Relaxed structures from a DFT study of NH2 on Se's site in free-standing monolayer 2H-WSe2

They can include metastable forms and reference structures, such as a clean host or a free molecule. Learned potentials proposed many of the starting structures, and made any amorphous part.

A slab (H2NSe71W36, charge -1, net moment 2 μB), relaxed in HSE06:
110
Lattice="19.7233 0 0 -9.8616 17.0809 0 0 0 19" pbc="T T F"
Se -0.093 1.952 7.579
Se 16.377 1.912 7.742
Se -1.685 4.789 7.742
Se 1.635 4.752 7.743
Se -4.829 16.073 7.709
Se 8.207 16.135 7.743
Se 3.283 1.873 7.787
Se 6.577 1.884 7.811
Se 9.855 1.898 7.819
Se 13.125 1.904 7.804
Se 4.922 4.734 7.806
Se 8.207 4.741 7.826
Se 11.486 4.752 7.822
Se 14.762 4.762 7.798
Se -3.304 7.609 7.804
Se -0.005 7.607 7.788
Se 3.287 7.582 7.813
Se 6.57 7.589 7.826
Se 9.851 7.597 7.831
Se 13.133 7.604 7.822
Se -4.934 10.443 7.819
Se -1.637 10.437 7.809
Se 1.652 10.437 7.813
Se 4.935 10.435 7.822
Se 8.218 10.443 7.827
Se 11.503 10.449 7.826
Se -6.561 13.289 7.81
Se -3.264 13.265 7.818
Se 0.015 13.276 7.813
Se 3.292 13.278 7.813
Se 6.583 13.29 7.813
Se 9.866 13.297 7.806
Se -8.199 16.148 7.788
Se -1.614 16.122 7.818
Se 1.648 16.127 7.809
Se 4.914 16.128 7.788
H 1.539 1.011 9.276
W 18.069 2.853 9.346
W 16.437 0.019 9.415
W -0.071 0.135 9.363
W 1.492 2.841 9.363
W 14.783 2.856 9.445
W -0.016 5.684 9.415
W 16.423 5.698 9.445
W -6.372 16.964 9.428
W 13.15 0.004 9.461
W 4.921 2.835 9.452
W 8.209 2.838 9.478
W 11.497 2.85 9.477
W 3.252 5.662 9.452
W 6.557 5.684 9.478
W 9.847 5.695 9.486
W 13.135 5.701 9.475
W -1.646 8.537 9.461
W 1.64 8.532 9.463
W 4.922 8.534 9.48
W 8.21 8.545 9.488
W 14.785 8.546 9.477
W 11.497 8.552 9.486
W -6.571 11.399 9.478
W -3.276 11.371 9.476
W 0.007 11.379 9.474
W 3.292 11.384 9.477
W 6.575 11.397 9.48
W 9.861 11.407 9.478
W -8.212 14.247 9.452
W -4.901 14.25 9.464
W -1.622 14.221 9.474
W 1.654 14.232 9.474
W 4.936 14.241 9.463
W 8.228 14.28 9.452
W -3.286 17.047 9.464
W 0.019 17.079 9.476
N -0.118 1.966 10.41
Se 3.195 1.87 11.041
Se -8.24 16.225 11.04
Se 6.55 1.881 11.121
Se 9.857 1.895 11.138
Se 13.158 1.902 11.121
Se 16.478 1.915 11.067
Se -1.638 4.699 11.067
Se 1.581 4.675 11.086
Se 4.894 4.718 11.118
Se 8.199 4.736 11.139
Se 11.498 4.747 11.139
Se 14.792 4.745 11.115
Se -3.286 7.581 11.121
Se -0.008 7.561 11.104
Se 3.268 7.558 11.12
Se 6.561 7.583 11.14
Se 9.852 7.597 11.145
Se 13.143 7.596 11.139
Se -4.931 10.443 11.138
Se -1.634 10.423 11.133
Se 1.648 10.424 11.131
Se 4.931 10.438 11.138
Se 8.218 10.454 11.14
Se 11.503 10.459 11.139
Se -6.573 13.314 11.122
Se -3.272 13.272 11.127
Se 0.015 13.276 11.136
Se 3.301 13.288 11.131
Se 6.593 13.318 11.12
Se 9.866 13.33 11.119
Se -1.625 16.125 11.127
Se 1.662 16.131 11.133
Se 4.953 16.154 11.104
Se 8.248 16.221 11.085
Se -4.864 16.093 11.194
H -0.115 1.965 11.421

A slab (H2NSe71W36, charge +1), relaxed in rev-vdW-DF2:
110
Lattice="19.8263 0 0 -9.9132 17.1701 0 0 0 19" pbc="T T F"
Se -0.028 1.924 7.557
Se 3.342 1.935 7.706
Se 16.503 1.915 7.721
Se -1.668 4.782 7.72
Se 1.659 4.778 7.718
Se -8.266 16.17 7.707
Se -4.942 16.207 7.745
Se 8.257 16.205 7.718
Se 6.62 1.914 7.77
Se 9.916 1.913 7.784
Se 13.213 1.913 7.772
Se 4.968 4.782 7.766
Se 8.266 4.773 7.788
Se 11.563 4.772 7.787
Se 14.86 4.775 7.767
Se -3.311 7.632 7.772
Se -0.002 7.641 7.754
Se 3.308 7.63 7.775
Se 6.613 7.634 7.787
Se 9.913 7.631 7.793
Se 13.214 7.632 7.787
Se -4.96 10.488 7.784
Se -1.655 10.494 7.778
Se 1.654 10.494 7.778
Se 4.959 10.491 7.786
Se 8.26 10.488 7.787
Se 11.564 10.487 7.788
Se -6.608 13.342 7.77
Se 9.908 13.338 7.766
Se -3.304 13.351 7.778
Se 0 13.355 7.78
Se 3.304 13.353 7.778
Se 6.612 13.352 7.775
Se -1.649 16.218 7.778
Se 1.65 16.218 7.778
Se 4.947 16.213 7.754
H 1.675 0.94 9.267
W 6.598 0.004 9.449
W 16.535 0.01 9.408
W -0.022 0.079 9.354
W -1.601 2.832 9.351
W 1.572 2.841 9.354
W 4.953 2.869 9.438
W 14.886 2.862 9.439
W -3.297 5.709 9.439
W -0.002 5.707 9.408
W 3.291 5.701 9.439
W -4.966 14.316 9.449
W 8.273 14.331 9.439
W 11.556 14.307 9.438
W -6.6 17.165 9.405
W 9.913 0.004 9.462
W 13.225 0.006 9.451
W 8.26 2.863 9.465
W 11.571 2.863 9.466
W 6.607 5.724 9.465
W 9.914 5.723 9.474
W 13.221 5.722 9.465
W -4.955 8.579 9.466
W -1.653 8.576 9.45
W 1.649 8.576 9.451
W 4.955 8.579 9.466
W 8.261 8.585 9.474
W 11.566 8.584 9.474
W -6.61 11.448 9.465
W -3.308 11.444 9.462
W -0.001 11.444 9.46
W 3.305 11.446 9.463
W 9.911 11.448 9.465
W 6.613 11.451 9.466
W -1.655 14.31 9.459
W 1.654 14.31 9.46
W 4.963 14.316 9.451
N -0.033 1.927 10.418
Se 3.248 1.925 11.092
Se 6.59 1.909 11.134
Se 9.916 1.909 11.147
Se 13.242 1.91 11.135
Se 16.597 1.914 11.083
Se -1.62 4.702 11.083
Se 1.61 4.701 11.089
Se 4.94 4.763 11.131
Se 14.888 4.759 11.131
Se -3.294 7.609 11.134
Se -0.002 7.599 11.118
Se 3.29 7.606 11.132
Se -4.956 10.49 11.147
Se -1.652 10.483 11.138
Se 1.651 10.483 11.139
Se 4.956 10.493 11.146
Se -6.62 13.37 11.134
Se -3.313 13.36 11.137
Se -0.001 13.355 11.141
Se 3.312 13.361 11.139
Se 6.623 13.379 11.132
Se 9.91 13.372 11.132
Se -4.978 16.229 11.123
Se -1.661 16.221 11.137
Se 1.661 16.221 11.138
Se 4.984 16.234 11.118
Se -8.304 16.256 11.092
Se 8.299 16.287 11.089
Se 8.257 4.767 11.151
Se 11.572 4.767 11.152
Se 6.603 7.629 11.152
Se 9.914 7.631 11.157
Se 13.223 7.627 11.152
Se 8.26 10.498 11.152
Se 11.565 10.498 11.151
H -0.025 1.923 11.443

A slab (H2NSe71W36, net moment 1 μB), relaxed in rev-vdW-DF2:
110
Lattice="19.8263 0 0 -9.9132 17.1701 0 0 0 19" pbc="T T F"
Se -0.061 1.943 7.551
Se 3.317 1.91 7.729
Se 16.481 1.919 7.717
Se -1.683 4.799 7.717
Se 1.654 4.773 7.714
Se -8.256 16.204 7.73
Se -4.899 16.183 7.692
Se 8.258 16.213 7.714
Se 6.61 1.904 7.775
Se 9.908 1.91 7.787
Se 13.201 1.915 7.774
Se 4.955 4.768 7.773
Se 8.254 4.77 7.794
Se 11.552 4.776 7.791
Se 14.848 4.782 7.767
Se -3.318 7.642 7.774
Se -0.004 7.641 7.758
Se 3.304 7.626 7.781
Se 6.606 7.633 7.793
Se 9.905 7.636 7.797
Se 13.205 7.64 7.791
Se -4.961 10.496 7.788
Se -1.652 10.494 7.78
Se 1.655 10.493 7.783
Se 4.958 10.492 7.791
Se 8.258 10.495 7.793
Se 11.562 10.499 7.794
Se -3.299 13.348 7.785
Se -6.605 13.355 7.775
Se 0.005 13.352 7.782
Se 3.306 13.352 7.783
Se 6.613 13.357 7.781
Se 9.914 13.357 7.773
Se -1.644 16.215 7.785
Se 1.651 16.215 7.78
Se 4.946 16.215 7.758
H 1.664 0.947 9.292
W -1.631 2.849 9.344
W 16.535 0.015 9.407
W -0.053 0.123 9.355
W 1.52 2.845 9.355
W 4.946 2.857 9.442
W 14.871 2.869 9.438
W -0.006 5.704 9.407
W 3.278 5.696 9.443
W 16.516 5.719 9.438
W -8.262 14.32 9.442
W 8.272 14.345 9.443
W -6.483 17.098 9.411
W 9.92 0.001 9.465
W 13.221 0.006 9.452
W 8.251 2.855 9.468
W 11.562 2.865 9.468
W 6.596 5.721 9.469
W 9.904 5.727 9.477
W 13.212 5.727 9.466
W -1.655 8.579 9.452
W 1.646 8.575 9.454
W 4.95 8.581 9.47
W 8.255 8.589 9.478
W 11.557 8.591 9.477
W 14.865 8.587 9.468
W -3.302 11.44 9.465
W 0 11.444 9.463
W 3.307 11.445 9.467
W -6.608 11.459 9.468
W 6.609 11.455 9.47
W 9.908 11.459 9.469
W -4.953 14.336 9.452
W -1.646 14.305 9.463
W 1.655 14.31 9.463
W 4.963 14.318 9.454
W -3.327 17.153 9.452
N -0.081 1.955 10.425
Se 3.227 1.903 11.077
Se 6.581 1.9 11.136
Se 9.909 1.906 11.149
Se 13.233 1.912 11.134
Se 16.58 1.922 11.081
Se -1.635 4.713 11.081
Se 1.601 4.694 11.098
Se 4.927 4.75 11.132
Se 14.878 4.765 11.131
Se -3.3 7.616 11.134
Se -0.006 7.596 11.117
Se 3.286 7.602 11.134
Se -4.958 10.497 11.149
Se -1.649 10.481 11.142
Se 1.651 10.481 11.141
Se -6.616 13.382 11.136
Se -3.308 13.357 11.136
Se 0.004 13.352 11.146
Se 3.314 13.362 11.141
Se 6.624 13.385 11.134
Se 9.915 13.39 11.132
Se -1.656 16.218 11.136
Se 1.664 16.22 11.142
Se 4.984 16.239 11.117
Se -8.296 16.286 11.077
Se 8.3 16.298 11.098
Se 8.246 4.763 11.151
Se 11.563 4.77 11.152
Se 6.597 7.627 11.155
Se 9.906 7.635 11.159
Se 13.216 7.633 11.152
Se 4.955 10.494 11.15
Se 8.258 10.505 11.155
Se 11.563 10.509 11.151
Se -4.936 16.205 11.185
H -0.077 1.953 11.449

A slab (H2NSe71W36, charge -1), relaxed in rev-vdW-DF2:
110
Lattice="19.8263 0 0 -9.9132 17.1701 0 0 0 19" pbc="T T F"
Se -0.093 1.961 7.544
Se -4.868 16.165 7.562
Se 16.464 1.92 7.719
Se -1.692 4.813 7.719
Se 1.651 4.768 7.716
Se 8.261 16.217 7.716
Se 3.3 1.859 7.763
Se 6.605 1.882 7.782
Se 9.908 1.906 7.791
Se 13.194 1.913 7.782
Se 4.951 4.744 7.777
Se 8.245 4.757 7.806
Se 11.546 4.776 7.8
Se 14.84 4.787 7.774
Se -3.321 7.649 7.782
Se -0.003 7.642 7.763
Se 3.307 7.615 7.79
Se 6.606 7.626 7.801
Se 9.904 7.637 7.807
Se 13.202 7.645 7.8
Se -4.958 10.498 7.791
Se -1.645 10.495 7.786
Se 1.66 10.49 7.792
Se 4.964 10.488 7.8
Se 8.263 10.498 7.801
Se 11.568 10.513 7.806
Se 0.008 13.349 7.787
Se 3.311 13.349 7.792
Se -6.589 13.371 7.782
Se -3.307 13.354 7.814
Se 6.623 13.36 7.79
Se 9.932 13.372 7.777
Se -8.221 16.244 7.763
Se -1.653 16.218 7.814
Se 1.654 16.209 7.785
Se 4.945 16.212 7.763
H 1.566 1.003 9.283
W 18.171 2.863 9.343
W 16.531 0.015 9.411
W -0.061 0.15 9.356
W 1.491 2.839 9.356
W 4.936 2.838 9.447
W 14.862 2.871 9.444
W -0.009 5.707 9.411
W 3.279 5.68 9.448
W 16.51 5.725 9.444
W -8.251 14.339 9.447
W 8.285 14.352 9.448
W -6.325 17.006 9.422
W 9.938 0.008 9.474
W 13.222 0 9.46
W 8.259 2.839 9.476
W 11.556 2.863 9.476
W 6.585 5.712 9.476
W 9.897 5.725 9.485
W 13.206 5.73 9.474
W -1.65 8.581 9.459
W 1.649 8.57 9.461
W 4.952 8.575 9.477
W 8.254 8.589 9.485
W 11.556 8.598 9.485
W 14.863 8.592 9.476
W -3.299 11.421 9.474
W 0.007 11.444 9.472
W 3.312 11.442 9.475
W -6.59 11.46 9.476
W 6.615 11.455 9.477
W 9.911 11.473 9.476
W -1.632 14.297 9.472
W 1.658 14.304 9.472
W 4.967 14.319 9.461
W -4.952 14.437 9.459
W -3.414 17.101 9.459
N -0.117 1.975 10.432
Se 3.208 1.856 11.051
Se 6.574 1.88 11.143
Se 13.228 1.91 11.14
Se 16.569 1.923 11.084
Se -1.642 4.721 11.084
Se 1.597 4.684 11.103
Se 4.922 4.726 11.139
Se 14.871 4.769 11.136
Se -3.302 7.621 11.14
Se -0.004 7.594 11.124
Se 3.288 7.59 11.138
Se 1.657 10.477 11.148
Se -6.602 13.399 11.143
Se -3.318 13.364 11.125
Se 3.32 13.358 11.148
Se 6.636 13.389 11.138
Se 9.933 13.406 11.14
Se -1.667 16.223 11.125
Se 4.986 16.238 11.124
Se -8.265 16.326 11.051
Se 8.307 16.307 11.103
Se 9.909 1.903 11.162
Se 8.236 4.751 11.154
Se 11.557 4.77 11.159
Se 6.596 7.62 11.16
Se 9.904 7.636 11.165
Se 13.212 7.638 11.159
Se -4.955 10.499 11.162
Se -1.643 10.48 11.154
Se 4.961 10.49 11.156
Se 8.264 10.509 11.16
Se 11.569 10.524 11.154
Se 0.008 13.35 11.159
Se 1.668 16.214 11.154
Se -4.91 16.189 11.33
H -0.112 1.972 11.456
